Relaxed crystal structures

CaSO3 (R-3), relaxed in r2SCAN:
{"group": "R-3", "cell": {"a": 13.53, "c": 8.571}, "sites": [["Ca", "18f", 0.0492, 0.2723, 0.0981], ["S", "18f", 0.0199, 0.1728, 0.7015], ["O", "18f", 0.0087, 0.7375, 0.3612], ["O", "18f", 0.0235, 0.8462, 0.129], ["O", "18f", 0.0894, 0.8489, 0.7195]]}

MgSeO3 (R-3), relaxed in r2SCAN:
{"group": "R-3", "cell": {"a": 12.989, "c": 7.927}, "sites": [["Mg", "18f", 0.0415, 0.2731, 0.0767], ["Se", "18f", 0.0073, 0.1635, 0.6931], ["O", "18f", 0.0216, 0.731, 0.379], ["O", "18f", 0.0498, 0.8568, 0.109], ["O", "18f", 0.0866, 0.8437, 0.7296]]}

MgTeO3 (R-3), relaxed in r2SCAN:
{"group": "R-3", "cell": {"a": 13.77, "c": 8.032}, "sites": [["Mg", "18f", 0.0726, 0.2979, 0.0162], ["Te", "18f", -0.0361, 0.1556, 0.6831], ["O", "18f", 0.0598, 0.7284, 0.3991], ["O", "18f", 0.0629, 0.8395, 0.0906], ["O", "18f", 0.1165, 0.8825, 0.7158]]}

CaTeO3 (R-3), relaxed in r2SCAN:
{"group": "R-3", "cell": {"a": 14.359, "c": 8.844}, "sites": [["Ca", "18f", 0.0407, 0.273, 0.0766], ["Te", "18f", 0.0101, 0.1612, 0.6903], ["O", "18f", 0.0167, 0.7334, 0.3823], ["O", "18f", 0.0469, 0.8546, 0.1169], ["O", "18f", 0.086, 0.8429, 0.7318]]}

CaSeO3 (R-3), relaxed in r2SCAN:
{"group": "R-3", "cell": {"a": 13.879, "c": 8.72}, "sites": [["Ca", "18f", 0.0445, 0.2732, 0.0854], ["Se", "18f", 0.0154, 0.1655, 0.6958], ["O", "18f", 0.0123, 0.7371, 0.3744], ["O", "18f", 0.0361, 0.8522, 0.1238], ["O", "18f", 0.0858, 0.8446, 0.7268]]}

SrTeO3 (R-3), relaxed in r2SCAN:
{"group": "R-3", "cell": {"a": 14.91, "c": 9.336}, "sites": [["Sr", "18f", 0.0426, 0.2733, 0.0803], ["Te", "18f", 0.0136, 0.1619, 0.691], ["O", "18f", 0.0114, 0.7366, 0.3811], ["O", "18f", 0.0401, 0.8514, 0.1259], ["O", "18f", 0.0858, 0.8449, 0.73]]}
